Relaxed surfaces of NbTi5C3 (C2/m)

Miller indices refer to the conventional cell with roughly a = 10.6 Å, b = 6.1 Å, c = 18.4 Å, beta = 125.3°. A slab's termination, or an adsorbate's site, needn't be the most stable one. Unless it was free, the lattice is the bulk crystal's, which may come from another functional.

A (001) slab (12 C, 4 Nb and 20 Ti atoms, net moment 6.9 μB), relaxed in r2SCAN+rVV10 with the first 12 atoms held:
36
Lattice="6.0952 0 0 -3.0374 5.2844 0 0 0 28.4468" pbc="T T F"
C 4.542 0.899 12.364
Ti -0.089 1.739 13.622
Ti 3.083 1.743 13.627
Nb -1.54 4.418 13.639
Ti 1.506 4.495 13.622
C 3.021 0.015 14.849
C 6.069 0.015 14.849
C 4.55 2.657 14.849
Ti 1.5 0.82 16.076
Nb 4.546 0.896 16.059
Ti -0.078 3.572 16.072
Ti 3.094 3.576 16.076
C 1.501 2.658 7.577
Nb 0.055 3.495 8.635
Ti 1.505 0.994 8.67
Ti 2.945 3.484 8.67
Ti 4.536 0.902 8.794
C -0.022 1.78 9.888
C 3.011 1.784 9.888
C 1.504 4.416 9.888
Ti 3.062 0.059 11.123
Ti 6.006 0.051 11.101
Ti 4.532 2.6 11.123
Ti 1.494 2.662 11.109
C -1.538 4.417 17.334
Ti -1.551 2.734 18.599
Ti 1.488 2.666 18.62
Ti -2.998 5.262 18.598
Ti -0.085 5.267 18.599
C 1.473 0.908 19.797
C -0.018 3.537 19.816
C 3.005 3.555 19.797
Ti -1.556 4.427 20.935
Ti 0.046 1.837 21.012
Nb 2.934 1.829 21.014
Ti 1.488 4.329 21.012

A (11-2) slab (36 C, 12 Nb and 60 Ti atoms, net moment 10.6 μB), relaxed in r2SCAN+rVV10 with the first 41 atoms held:
108
Lattice="6.0952 0 0 3.0316 15.832 0 0 0 29.3262" pbc="T T F"
Ti 2.986 0.574 11.917
Ti 6.158 0.579 11.915
Ti 7.592 8.567 11.896
Ti 4.539 8.594 11.977
C 4.55 14.948 12.37
Ti 1.53 5.469 12.762
Ti 4.572 5.496 12.843
Ti 3.083 13.489 12.822
Ti 6.006 13.484 12.824
C 3.06 4.075 13.206
C 6.092 4.081 13.191
C 4.542 12.017 13.195
Ti 1.531 2.67 13.553
Ti 4.576 2.687 13.644
Ti 3.08 10.549 13.56
Ti 5.994 10.537 13.56
C 4.55 9.101 14.027
Nb 4.546 15.498 14.434
Nb 3.049 7.618 14.458
Ti 6.003 7.647 14.485
Ti 7.595 15.489 14.512
C 4.553 6.147 14.859
C 3.021 14.063 14.859
C 6.069 14.063 14.859
Ti 3.104 4.647 15.233
Ti 4.543 12.638 15.207
Nb 6.057 4.676 15.26
Nb 7.592 12.628 15.285
C 4.557 3.193 15.691
Ti 4.531 9.607 16.075
Ti 6.027 1.745 16.159
Ti 3.113 1.758 16.158
Ti 7.575 9.624 16.166
C 4.565 0.278 16.524
C 3.015 8.213 16.527
C 6.047 8.219 16.512
Ti 4.535 6.798 16.876
Ti 2.959 14.637 16.897
Ti 6.132 14.642 16.894
Ti 1.481 6.825 16.957
C 7.588 13.179 17.349
C 4.578 0.696 7.473
Ti 1.535 7.174 7.938
Ti 2.934 15.197 7.884
Ti 6.185 15.203 7.881
Ti 4.574 7.2 8.017
C 3.04 5.777 8.124
C 6.116 5.786 8.17
C 7.604 13.717 8.158
Ti 1.539 4.481 8.729
Ti 4.572 4.518 8.703
Ti 2.924 12.334 8.765
Ti 6.169 12.353 8.766
C 7.597 10.863 8.966
Nb 4.576 1.422 9.322
Nb 6.128 9.438 9.505
Ti 2.951 9.458 9.518
Ti 1.527 1.422 9.568
C 3.059 0.027 9.857
C 6.088 0.026 9.857
C 7.607 7.943 9.872
Ti 6.142 6.425 10.279
Nb 3.049 6.453 10.301
Nb 4.557 14.399 10.291
Ti 7.602 14.376 10.284
C 1.512 4.977 10.736
Ti 7.594 11.415 11.126
Ti 2.98 3.513 11.169
Ti 6.177 3.521 11.173
Ti 4.537 11.39 11.184
C 1.529 2.038 11.542
C 3.004 9.986 11.546
C 6.078 9.978 11.558
Ti 1.508 3.724 17.838
Ti 4.57 3.696 17.761
Ti 2.952 11.722 17.812
Ti 6.118 11.726 17.81
C 3.025 2.312 18.17
C 6.103 2.3 18.182
C 7.578 10.257 18.162
Ti 4.569 0.9 18.541
Ti 2.937 8.781 18.543
Ti 6.118 8.789 18.548
Ti 1.512 0.873 18.613
C 1.5 7.329 18.984
Nb 6.064 5.849 19.418
Ti 2.961 5.878 19.443
Nb 7.582 13.717 19.425
Ti 4.534 13.736 19.456
C 3.012 12.273 19.839
C 6.053 12.274 19.836
C 1.499 4.354 19.863
Ti 6.154 2.831 20.215
Nb 2.974 2.853 20.228
Ti 7.578 10.861 20.16
Nb 4.533 10.872 20.284
C 1.51 1.42 20.772
Ti 4.536 7.834 21.014
Ti 7.567 7.851 20.995
Ti 3.118 15.776 20.971
Ti 5.968 15.751 20.968
C 2.995 6.539 21.535
C 6.064 6.548 21.582
C 4.53 14.369 21.594
Ti 4.534 5.117 21.693
Ti 1.477 5.152 21.785
Ti 3.111 12.898 21.799
Ti 5.947 12.889 21.801
